Relaxed structures from a DFT study of the fcc Ir(111) / 15.6 O atoms per nm² / fcc Ir(111) junction

They can include metastable forms and reference structures, such as a clean host or a free molecule. Learned potentials proposed many of the starting structures, and made any amorphous part.

One of the parted halves (Ir43O4), relaxed in r2SCAN with the first 18 atoms held:
47
Lattice="8.1564 0 0 -4.0782 7.0637 0 0 0 35" pbc="T T F"
Ir 0 1.57 6.5
Ir 2.719 1.57 6.5
Ir 5.438 1.57 6.5
Ir -1.359 3.924 6.5
Ir 1.359 3.924 6.5
Ir 4.078 3.924 6.5
Ir -2.719 6.279 6.5
Ir 0 6.279 6.5
Ir 2.719 6.279 6.5
Ir 1.359 0.785 8.72
Ir 4.078 0.785 8.72
Ir 6.797 0.785 8.72
Ir 0 3.139 8.72
Ir 2.719 3.139 8.72
Ir 5.438 3.139 8.72
Ir -1.359 5.494 8.72
Ir 1.359 5.494 8.72
Ir 4.078 5.494 8.72
Ir 0.001 -0.001 10.927
Ir 5.436 0.005 10.887
Ir 1.357 2.344 10.924
Ir 4.082 2.353 10.922
Ir 6.791 2.354 10.921
Ir -0.012 4.711 10.937
Ir 2.726 4.714 10.935
Ir 5.436 4.707 10.909
Ir -1.363 7.062 10.927
Ir 0.02 1.548 13.138
Ir 2.695 1.548 13.138
Ir 5.435 1.544 13.15
Ir -1.333 3.922 13.129
Ir 1.358 3.948 13.121
Ir 4.049 3.921 13.13
Ir -2.722 6.302 13.142
Ir 0.013 6.263 13.161
Ir 2.708 6.264 13.161
Ir 4.044 0.892 15.317
Ir 6.823 0.894 15.321
Ir 0.014 3.075 15.302
Ir 2.702 3.073 15.305
Ir 5.436 3.138 15.315
Ir -1.413 5.465 15.324
Ir 4.128 5.459 15.323
O -0.251 6.523 16.473
O 2.969 6.521 16.47
O 1.357 3.479 16.58
O 5.437 4.622 16.706

One of the parted halves (Ir44O5), relaxed in r2SCAN with the first 18 atoms held:
49
Lattice="8.1564 0 0 -4.0782 7.0637 0 0 0 35" pbc="T T F"
Ir 0.005 0.003 25.144
Ir 2.724 0.003 25.144
Ir 5.442 0.003 25.144
Ir -1.355 2.357 25.144
Ir 1.364 2.357 25.144
Ir 4.083 2.357 25.144
Ir -2.714 4.712 25.144
Ir 0.005 4.712 25.144
Ir 2.724 4.712 25.144
Ir 1.364 0.788 27.364
Ir 4.083 0.788 27.364
Ir 6.802 0.788 27.364
Ir 0.005 3.142 27.364
Ir 2.724 3.142 27.364
Ir 5.442 3.142 27.364
Ir -1.355 5.497 27.364
Ir 1.364 5.497 27.364
Ir 4.083 5.497 27.364
O 4.051 3.923 17.201
O 2.708 6.253 17.203
O 0.157 1.556 17.307
O -1.293 4.061 17.312
O 5.315 1.497 17.504
Ir -2.703 4.753 18.444
Ir -4.027 7.057 18.444
Ir 1.341 2.369 18.523
Ir 3.956 2.384 18.488
Ir 0.006 4.682 18.522
Ir 2.644 4.663 18.475
Ir 1.327 6.94 18.489
Ir 2.73 0.003 18.6
Ir 1.351 0.791 20.73
Ir 4.111 0.802 20.695
Ir 6.809 0.795 20.731
Ir -0.005 3.134 20.707
Ir 2.724 3.146 20.728
Ir 5.453 3.142 20.731
Ir -1.357 5.48 20.729
Ir 1.369 5.492 20.728
Ir 4.088 5.498 20.715
Ir 0.01 1.573 22.919
Ir 5.439 1.569 22.904
Ir -1.351 3.929 22.919
Ir -2.714 6.281 22.906
Ir 2.726 1.578 22.964
Ir 1.372 3.93 22.959
Ir 4.084 3.928 22.969
Ir 0.012 6.279 22.964
Ir 2.726 6.28 22.968
